Relaxed structures from a DFT study of the step O-H* + HfCl4 → O-HfCl3* + HCl on hydroxylated MgO(111), with 13.1 bridging OH per nm²

They can include metastable forms, forms that only their symmetry keeps from distorting, and reference structures, such as a clean host or a free molecule. Many lattices were held, and may come from another functional. Learned potentials proposed many of the starting structures, and made any amorphous part.

A slab (24 H, 36 Mg and 48 O atoms), relaxed in r2SCAN+rVV10 with the first 36 atoms held:
108
Lattice="10.2758 0 0 -5.1379 8.8991 0 0 0 19" pbc="T T F"
H 0.854 1.482 4.75
H 5.992 1.482 4.75
H 3.423 2.966 4.75
H 8.561 2.966 4.75
H 0.854 4.449 4.75
H 5.992 4.449 4.75
H -1.714 5.932 4.75
H 3.423 5.932 4.75
H 0.854 7.415 4.75
H 5.992 7.415 4.75
H -1.715 8.898 4.75
H 3.424 8.898 4.75
O 0.855 1.48 5.704
O 5.993 1.48 5.704
O 3.424 2.963 5.704
O 8.562 2.963 5.704
O 0.855 4.446 5.704
O 5.993 4.446 5.704
O -1.714 5.929 5.704
O 3.424 5.929 5.704
O 0.855 7.412 5.704
O 5.993 7.412 5.704
O -1.714 8.896 5.704
O 3.424 8.896 5.704
Mg 2.567 1.48 6.766
Mg 7.705 1.48 6.766
Mg -0.002 2.963 6.766
Mg 5.136 2.963 6.766
Mg 2.567 4.446 6.766
Mg 7.705 4.446 6.766
Mg -0.002 5.93 6.766
Mg 5.136 5.93 6.766
Mg -2.57 7.413 6.766
Mg 2.567 7.413 6.766
Mg -0.002 8.896 6.766
Mg 5.136 8.896 6.766
O 4.28 1.48 7.984
O 9.418 1.48 7.984
O 1.711 2.963 7.984
O 6.849 2.963 7.984
O -0.858 4.447 7.984
O 4.28 4.446 7.984
O 1.711 5.93 7.984
O 6.849 5.93 7.984
O -0.858 7.413 7.984
O 4.28 7.413 7.984
O -3.427 8.896 7.984
O 1.711 8.896 7.984
Mg 0.855 1.48 9.195
Mg 5.993 1.48 9.195
Mg 3.424 2.963 9.195
Mg 8.562 2.963 9.195
Mg 0.855 4.446 9.195
Mg 5.993 4.446 9.195
Mg -1.714 5.93 9.195
Mg 3.424 5.93 9.195
Mg 0.855 7.413 9.195
Mg 5.993 7.413 9.195
Mg -1.714 8.896 9.195
Mg 3.424 8.896 9.195
O 2.567 1.48 10.406
O 7.705 1.48 10.406
O -0.002 2.963 10.406
O 5.136 2.963 10.406
O 2.567 4.447 10.406
O 7.705 4.446 10.406
O -0.002 5.93 10.406
O 5.136 5.93 10.406
O -2.57 7.413 10.406
O 2.567 7.413 10.406
O -0.002 8.896 10.406
O 5.136 8.896 10.406
Mg 4.28 1.48 11.624
Mg 9.418 1.48 11.624
Mg 1.711 2.963 11.624
Mg 6.849 2.963 11.624
Mg -0.858 4.446 11.624
Mg 4.28 4.447 11.624
Mg 1.711 5.93 11.624
Mg 6.849 5.93 11.624
Mg -0.858 7.413 11.624
Mg 4.28 7.413 11.624
Mg -3.427 8.896 11.624
Mg 1.711 8.896 11.624
O 0.855 1.48 12.684
O 5.993 1.48 12.684
O 3.424 2.963 12.685
O 8.562 2.963 12.685
O 0.855 4.447 12.685
O 5.993 4.446 12.685
O -1.714 5.93 12.685
O 3.424 5.93 12.685
O 0.855 7.413 12.684
O 5.993 7.413 12.685
O -1.714 8.896 12.685
O 3.424 8.896 12.684
H 0.852 1.479 13.639
H 5.991 1.479 13.639
H 3.419 2.965 13.639
H 8.56 2.964 13.639
H 0.853 4.447 13.639
H 5.99 4.443 13.639
H -1.717 5.929 13.639
H 3.423 5.929 13.639
H 0.853 7.412 13.639
H 5.991 7.412 13.639
H -1.717 8.897 13.639
H 3.421 8.895 13.639

A slab (24 H, 36 Mg and 48 O atoms), relaxed in rev-vdW-DF2 with the first 36 atoms held:
108
Lattice="10.2758 0 0 -5.1379 8.8991 0 0 0 19" pbc="T T F"
H 0.854 1.482 4.75
H 5.992 1.482 4.75
H 3.423 2.966 4.75
H 8.561 2.966 4.75
H 0.854 4.449 4.75
H 5.992 4.449 4.75
H -1.714 5.932 4.75
H 3.423 5.932 4.75
H 0.854 7.415 4.75
H 5.992 7.415 4.75
H -1.715 8.898 4.75
H 3.424 8.898 4.75
O 0.855 1.48 5.704
O 5.993 1.48 5.704
O 3.424 2.963 5.704
O 8.562 2.963 5.704
O 0.855 4.446 5.704
O 5.993 4.446 5.704
O -1.714 5.929 5.704
O 3.424 5.929 5.704
O 0.855 7.412 5.704
O 5.993 7.412 5.704
O -1.714 8.896 5.704
O 3.424 8.896 5.704
Mg 2.567 1.48 6.766
Mg 7.705 1.48 6.766
Mg -0.002 2.963 6.766
Mg 5.136 2.963 6.766
Mg 2.567 4.446 6.766
Mg 7.705 4.446 6.766
Mg -0.002 5.93 6.766
Mg 5.136 5.93 6.766
Mg -2.57 7.413 6.766
Mg 2.567 7.413 6.766
Mg -0.002 8.896 6.766
Mg 5.136 8.896 6.766
O 4.28 1.48 7.996
O 9.418 1.48 7.996
O 1.711 2.963 7.996
O 6.849 2.963 7.996
O -0.858 4.446 7.996
O 4.28 4.446 7.996
O 1.711 5.93 7.996
O 6.849 5.93 7.996
O -0.858 7.413 7.996
O 4.28 7.413 7.996
O -3.427 8.896 7.996
O 1.711 8.896 7.996
Mg 0.855 1.48 9.218
Mg 5.993 1.48 9.218
Mg 3.424 2.963 9.218
Mg 8.561 2.963 9.218
Mg 0.855 4.447 9.218
Mg 5.993 4.446 9.218
Mg -1.714 5.93 9.218
Mg 3.424 5.93 9.218
Mg 0.855 7.413 9.218
Mg 5.993 7.413 9.218
Mg -1.714 8.896 9.218
Mg 3.424 8.896 9.218
O 2.567 1.48 10.44
O 7.705 1.48 10.44
O -0.002 2.963 10.44
O 5.136 2.963 10.44
O 2.567 4.447 10.44
O 7.705 4.447 10.44
O -0.002 5.93 10.44
O 5.136 5.93 10.44
O -2.57 7.413 10.44
O 2.567 7.413 10.44
O -0.002 8.896 10.44
O 5.136 8.896 10.44
Mg 4.28 1.48 11.669
Mg 9.418 1.48 11.669
Mg 1.711 2.963 11.669
Mg 6.849 2.963 11.669
Mg -0.858 4.447 11.669
Mg 4.28 4.447 11.669
Mg 1.711 5.93 11.669
Mg 6.849 5.93 11.669
Mg -0.858 7.413 11.669
Mg 4.28 7.413 11.669
Mg -3.427 8.896 11.669
Mg 1.711 8.896 11.669
O 0.855 1.48 12.742
O 5.993 1.48 12.742
O 3.424 2.964 12.742
O 8.562 2.963 12.742
O 0.855 4.447 12.742
O 5.993 4.447 12.742
O -1.714 5.93 12.742
O 3.424 5.93 12.742
O 0.855 7.413 12.742
O 5.993 7.413 12.742
O -1.714 8.896 12.742
O 3.424 8.896 12.742
H 0.852 1.479 13.706
H 5.991 1.479 13.706
H 3.42 2.964 13.706
H 8.56 2.964 13.706
H 0.853 4.447 13.706
H 5.99 4.444 13.706
H -1.717 5.93 13.706
H 3.422 5.929 13.706
H 0.853 7.412 13.706
H 5.991 7.412 13.706
H -1.716 8.897 13.706
H 3.422 8.895 13.706

A slab (24 H, 36 Mg and 48 O atoms), relaxed in PBEsol with the first 36 atoms held:
108
Lattice="10.2758 0 0 -5.1379 8.8991 0 0 0 19" pbc="T T F"
H 0.854 1.482 4.75
H 5.992 1.482 4.75
H 3.423 2.966 4.75
H 8.561 2.966 4.75
H 0.854 4.449 4.75
H 5.992 4.449 4.75
H -1.714 5.932 4.75
H 3.423 5.932 4.75
H 0.854 7.415 4.75
H 5.992 7.415 4.75
H -1.715 8.898 4.75
H 3.424 8.898 4.75
O 0.855 1.48 5.704
O 5.993 1.48 5.704
O 3.424 2.963 5.704
O 8.562 2.963 5.704
O 0.855 4.446 5.704
O 5.993 4.446 5.704
O -1.714 5.929 5.704
O 3.424 5.929 5.704
O 0.855 7.412 5.704
O 5.993 7.412 5.704
O -1.714 8.896 5.704
O 3.424 8.896 5.704
Mg 2.567 1.48 6.766
Mg 7.705 1.48 6.766
Mg -0.002 2.963 6.766
Mg 5.136 2.963 6.766
Mg 2.567 4.446 6.766
Mg 7.705 4.446 6.766
Mg -0.002 5.93 6.766
Mg 5.136 5.93 6.766
Mg -2.57 7.413 6.766
Mg 2.567 7.413 6.766
Mg -0.002 8.896 6.766
Mg 5.136 8.896 6.766
O 4.28 1.48 7.99
O 9.418 1.48 7.99
O 1.711 2.963 7.99
O 6.849 2.963 7.99
O -0.858 4.446 7.99
O 4.28 4.446 7.99
O 1.711 5.93 7.99
O 6.849 5.93 7.99
O -0.858 7.413 7.99
O 4.28 7.413 7.99
O -3.427 8.896 7.99
O 1.711 8.896 7.99
Mg 0.855 1.48 9.208
Mg 5.992 1.48 9.208
Mg 3.424 2.963 9.208
Mg 8.561 2.963 9.208
Mg 0.855 4.446 9.208
Mg 5.993 4.446 9.208
Mg -1.714 5.929 9.208
Mg 3.424 5.929 9.208
Mg 0.855 7.413 9.208
Mg 5.993 7.413 9.208
Mg -1.714 8.896 9.208
Mg 3.424 8.896 9.208
O 2.567 1.48 10.426
O 7.705 1.48 10.426
O -0.002 2.963 10.426
O 5.136 2.963 10.426
O 2.567 4.446 10.426
O 7.705 4.446 10.426
O -0.002 5.929 10.426
O 5.136 5.929 10.426
O -2.571 7.413 10.426
O 2.567 7.413 10.426
O -0.002 8.896 10.426
O 5.136 8.896 10.426
Mg 4.28 1.48 11.65
Mg 9.418 1.48 11.65
Mg 1.711 2.963 11.65
Mg 6.849 2.963 11.65
Mg -0.858 4.446 11.65
Mg 4.28 4.446 11.65
Mg 1.711 5.929 11.65
Mg 6.849 5.929 11.65
Mg -0.858 7.412 11.65
Mg 4.28 7.412 11.65
Mg -3.427 8.896 11.65
Mg 1.711 8.896 11.65
O 0.855 1.48 12.716
O 5.993 1.48 12.716
O 3.424 2.963 12.716
O 8.562 2.963 12.716
O 0.855 4.446 12.716
O 5.993 4.446 12.716
O -1.714 5.929 12.716
O 3.424 5.929 12.716
O 0.855 7.413 12.716
O 5.993 7.413 12.716
O -1.714 8.896 12.716
O 3.424 8.896 12.716
H 0.852 1.479 13.679
H 5.991 1.479 13.679
H 3.42 2.964 13.679
H 8.56 2.963 13.679
H 0.853 4.446 13.679
H 5.99 4.444 13.679
H -1.717 5.929 13.679
H 3.422 5.929 13.679
H 0.852 7.412 13.679
H 5.99 7.412 13.679
H -1.717 8.897 13.679
H 3.421 8.895 13.679

A slab (3 Cl, 23 H, 1 Hf, 36 Mg and 48 O atoms), relaxed in r2SCAN+rVV10 with the first 36 atoms held:
111
Lattice="10.2758 0 0 -5.1379 8.8991 0 0 0 21" pbc="T T F"
H 0.854 1.482 4.75
H 5.992 1.482 4.75
H 3.423 2.966 4.75
H 8.561 2.966 4.75
H 0.854 4.449 4.75
H 5.992 4.449 4.75
H -1.714 5.932 4.75
H 3.423 5.932 4.75
H 0.854 7.415 4.75
H 5.992 7.415 4.75
H -1.714 8.898 4.75
H 3.424 8.898 4.75
O 0.855 1.48 5.704
O 5.993 1.48 5.704
O 3.424 2.963 5.704
O 8.562 2.963 5.704
O 0.855 4.446 5.704
O 5.993 4.446 5.704
O -1.714 5.929 5.704
O 3.424 5.929 5.704
O 0.855 7.412 5.704
O 5.993 7.412 5.704
O -1.714 8.896 5.704
O 3.424 8.896 5.704
Mg 2.567 1.48 6.766
Mg 7.705 1.48 6.766
Mg -0.002 2.963 6.766
Mg 5.136 2.963 6.766
Mg 2.567 4.446 6.766
Mg 7.705 4.446 6.766
Mg -0.002 5.93 6.766
Mg 5.136 5.93 6.766
Mg -2.57 7.413 6.766
Mg 2.567 7.413 6.766
Mg -0.002 8.896 6.766
Mg 5.136 8.896 6.766
O 4.282 1.479 7.981
O 9.418 1.478 7.986
O 1.711 2.964 7.982
O 6.849 2.962 7.979
O -0.859 4.444 7.981
O 4.281 4.449 7.983
O 1.711 5.93 7.979
O 6.846 5.93 7.983
O -0.859 7.413 7.982
O 4.279 7.415 7.984
O -3.428 8.896 7.979
O 1.712 8.894 7.986
Mg 8.555 0.008 9.199
Mg 0.85 1.483 9.196
Mg 5.999 1.482 9.21
Mg 3.422 2.953 9.187
Mg 8.556 2.959 9.21
Mg 0.849 4.44 9.19
Mg 5.997 4.438 9.183
Mg -1.705 5.926 9.187
Mg 3.419 5.932 9.176
Mg -4.283 7.418 9.176
Mg 0.854 7.418 9.195
Mg -1.706 8.898 9.19
O 2.568 1.476 10.387
O 7.704 1.482 10.411
O -0.001 2.959 10.411
O 5.14 2.97 10.389
O 7.697 4.446 10.39
O 2.571 4.458 10.393
O 0.001 5.927 10.387
O 5.126 5.948 10.417
O -2.582 7.415 10.393
O 2.567 7.396 10.408
O -5.125 8.887 10.408
O 0.001 8.893 10.411
Mg 4.277 1.471 11.645
Mg 1.704 2.934 11.64
Mg -0.849 4.444 11.645
Mg 4.262 4.406 11.554
Mg -3.384 5.925 11.555
Mg 1.695 5.905 11.573
Mg -0.829 7.405 11.64
Mg 4.265 7.437 11.565
Mg -3.398 8.897 11.573
Mg 6.849 0.021 11.665
Mg 9.396 1.492 11.665
Mg 6.819 3.014 11.675
O 3.416 2.963 12.629
O -1.71 5.936 12.629
O 0.853 1.401 12.692
O 5.98 1.509 12.69
O 8.542 2.988 12.69
O 0.889 4.444 12.669
O 5.91 4.588 12.743
O 0.924 7.374 12.692
O -1.73 8.865 12.669
O 3.438 8.871 12.656
O 3.544 5.935 12.866
O 5.927 7.311 12.867
H 2.933 6.357 13.488
H -4.406 8.05 13.49
H 0.892 1.545 13.638
H 5.953 1.582 13.645
H 8.492 3.048 13.645
H 3.502 3.062 13.583
H 0.89 4.465 13.626
H -1.84 5.911 13.584
H 0.778 7.411 13.638
H 3.493 8.774 13.614
H -1.748 8.875 13.626
Hf 5.299 5.643 14.238
Cl 4.184 7.559 15.424
Cl 4.172 3.951 15.528
Cl -2.948 5.779 15.528

A slab (3 Cl, 23 H, 1 Hf, 36 Mg and 48 O atoms), relaxed in rev-vdW-DF2 with the first 36 atoms held:
111
Lattice="10.2758 0 0 -5.1379 8.8991 0 0 0 21" pbc="T T F"
H 0.854 1.482 4.75
H 5.992 1.482 4.75
H 3.423 2.966 4.75
H 8.561 2.966 4.75
H 0.854 4.449 4.75
H 5.992 4.449 4.75
H -1.714 5.932 4.75
H 3.423 5.932 4.75
H 0.854 7.415 4.75
H 5.992 7.415 4.75
H -1.714 8.898 4.75
H 3.424 8.898 4.75
O 0.855 1.48 5.704
O 5.993 1.48 5.704
O 3.424 2.963 5.704
O 8.562 2.963 5.704
O 0.855 4.446 5.704
O 5.993 4.446 5.704
O -1.714 5.929 5.704
O 3.424 5.929 5.704
O 0.855 7.412 5.704
O 5.993 7.412 5.704
O -1.714 8.896 5.704
O 3.424 8.896 5.704
Mg 2.567 1.48 6.766
Mg 7.705 1.48 6.766
Mg -0.002 2.963 6.766
Mg 5.136 2.963 6.766
Mg 2.567 4.446 6.766
Mg 7.705 4.446 6.766
Mg -0.002 5.93 6.766
Mg 5.136 5.93 6.766
Mg -2.57 7.413 6.766
Mg 2.567 7.413 6.766
Mg -0.002 8.896 6.766
Mg 5.136 8.896 6.766
O 4.282 1.479 7.995
O 9.418 1.478 8
O 1.711 2.964 7.996
O 6.85 2.962 7.993
O -0.859 4.444 7.996
O 4.281 4.449 7.997
O 1.71 5.93 7.993
O 6.846 5.93 7.997
O -0.859 7.413 7.996
O 4.279 7.415 7.998
O -3.427 8.897 7.993
O 1.712 8.894 8
Mg 8.555 0.008 9.227
Mg 0.85 1.483 9.222
Mg 5.999 1.482 9.237
Mg 3.422 2.954 9.214
Mg 8.556 2.959 9.237
Mg 0.848 4.44 9.217
Mg 5.997 4.438 9.21
Mg -1.706 5.926 9.214
Mg 3.418 5.932 9.203
Mg -4.283 7.418 9.203
Mg 0.854 7.418 9.223
Mg -1.706 8.898 9.217
O 2.568 1.476 10.427
O 5.14 2.97 10.429
O 7.697 4.446 10.43
O 2.57 4.457 10.432
O 0.001 5.927 10.427
O -2.581 7.415 10.432
O 2.567 7.396 10.448
O -5.125 8.888 10.448
O 7.704 1.482 10.451
O -0.001 2.959 10.452
O 5.126 5.947 10.459
O 0.001 8.893 10.452
Mg 4.261 4.409 11.608
Mg -3.385 5.927 11.609
Mg 1.697 5.904 11.625
Mg 4.267 7.435 11.62
Mg -3.399 8.895 11.625
Mg 6.85 0.021 11.719
Mg 4.277 1.472 11.698
Mg 9.396 1.491 11.719
Mg 1.704 2.933 11.693
Mg 6.819 3.014 11.727
Mg -0.85 4.445 11.699
Mg -0.829 7.404 11.693
O 3.417 2.965 12.695
O 0.889 4.443 12.735
O -1.713 5.936 12.696
O -1.73 8.865 12.735
O 3.438 8.87 12.722
O 0.854 1.399 12.759
O 5.981 1.51 12.757
O 8.541 2.988 12.757
O 5.91 4.588 12.812
O 0.925 7.373 12.759
O 3.541 5.936 12.938
O 5.928 7.314 12.938
H 2.92 6.369 13.559
H -4.41 8.067 13.561
H 0.894 1.55 13.715
H 5.955 1.582 13.722
H 8.492 3.046 13.722
H 3.504 3.067 13.66
H 0.891 4.465 13.702
H -1.845 5.911 13.66
H 0.773 7.412 13.714
H 3.497 8.769 13.69
H -1.749 8.875 13.702
Hf 5.301 5.641 14.32
Cl 4.185 7.573 15.502
Cl 4.17 3.938 15.61
Cl -2.936 5.775 15.611

A slab (3 Cl, 23 H, 1 Hf, 36 Mg and 48 O atoms), relaxed in PBEsol with the first 36 atoms held:
111
Lattice="10.2758 0 0 -5.1379 8.8991 0 0 0 21" pbc="T T F"
H 0.854 1.482 4.75
H 5.992 1.482 4.75
H 3.423 2.966 4.75
H 8.561 2.966 4.75
H 0.854 4.449 4.75
H 5.992 4.449 4.75
H -1.714 5.932 4.75
H 3.423 5.932 4.75
H 0.854 7.415 4.75
H 5.992 7.415 4.75
H -1.714 8.898 4.75
H 3.424 8.898 4.75
O 0.855 1.48 5.704
O 5.993 1.48 5.704
O 3.424 2.963 5.704
O 8.562 2.963 5.704
O 0.855 4.446 5.704
O 5.993 4.446 5.704
O -1.714 5.929 5.704
O 3.424 5.929 5.704
O 0.855 7.412 5.704
O 5.993 7.412 5.704
O -1.714 8.896 5.704
O 3.424 8.896 5.704
Mg 2.567 1.48 6.766
Mg 7.705 1.48 6.766
Mg -0.002 2.963 6.766
Mg 5.136 2.963 6.766
Mg 2.567 4.446 6.766
Mg 7.705 4.446 6.766
Mg -0.002 5.93 6.766
Mg 5.136 5.93 6.766
Mg -2.57 7.413 6.766
Mg 2.567 7.413 6.766
Mg -0.002 8.896 6.766
Mg 5.136 8.896 6.766
O 4.282 1.479 7.99
O 9.419 1.478 7.994
O 1.711 2.964 7.99
O 6.85 2.961 7.987
O -0.859 4.444 7.99
O 4.281 4.449 7.99
O 1.71 5.93 7.987
O 6.846 5.93 7.99
O -0.859 7.413 7.99
O 4.279 7.415 7.992
O -3.427 8.897 7.987
O 1.712 8.894 7.994
Mg 8.555 0.008 9.215
Mg 0.85 1.484 9.213
Mg 5.999 1.481 9.227
Mg 3.422 2.953 9.203
Mg 8.557 2.958 9.227
Mg 0.848 4.439 9.207
Mg 5.997 4.438 9.198
Mg -1.705 5.926 9.203
Mg 3.418 5.932 9.191
Mg -4.283 7.419 9.191
Mg 0.853 7.418 9.213
Mg -1.705 8.898 9.208
O 2.57 1.478 10.414
O 7.705 1.48 10.437
O -0.001 2.958 10.438
O 5.141 2.971 10.414
O 7.696 4.446 10.414
O 2.571 4.457 10.417
O -0.001 5.926 10.414
O 5.126 5.947 10.441
O -2.582 7.415 10.417
O 2.566 7.395 10.432
O -5.124 8.888 10.431
O 0.002 8.892 10.438
Mg 4.26 4.408 11.585
Mg -3.384 5.927 11.585
Mg 1.695 5.902 11.604
Mg 4.267 7.435 11.591
Mg -3.396 8.895 11.604
Mg 6.852 0.02 11.701
Mg 4.277 1.474 11.682
Mg 9.396 1.489 11.701
Mg 1.705 2.932 11.676
Mg 6.82 3.013 11.703
Mg -0.852 4.445 11.682
Mg -0.829 7.402 11.676
O 0.854 1.394 12.733
O 5.983 1.511 12.728
O 3.418 2.968 12.677
O 8.54 2.987 12.727
O 0.888 4.442 12.706
O -1.716 5.936 12.677
O 0.93 7.37 12.733
O -1.728 8.865 12.706
O 3.441 8.865 12.699
O 5.907 4.594 12.787
O 3.542 5.941 12.913
O 5.923 7.316 12.913
H 2.933 6.411 13.522
H -4.453 8.078 13.523
H 3.524 3.101 13.639
H -1.885 5.912 13.64
H 0.9 1.55 13.686
H 5.955 1.589 13.691
H 8.486 3.049 13.691
H 0.898 4.472 13.671
H 0.77 7.407 13.686
H 3.515 8.736 13.666
H -1.758 8.871 13.671
Hf 5.292 5.659 14.272
Cl 4.178 7.589 15.438
Cl 4.166 3.968 15.562
Cl -2.957 5.802 15.56
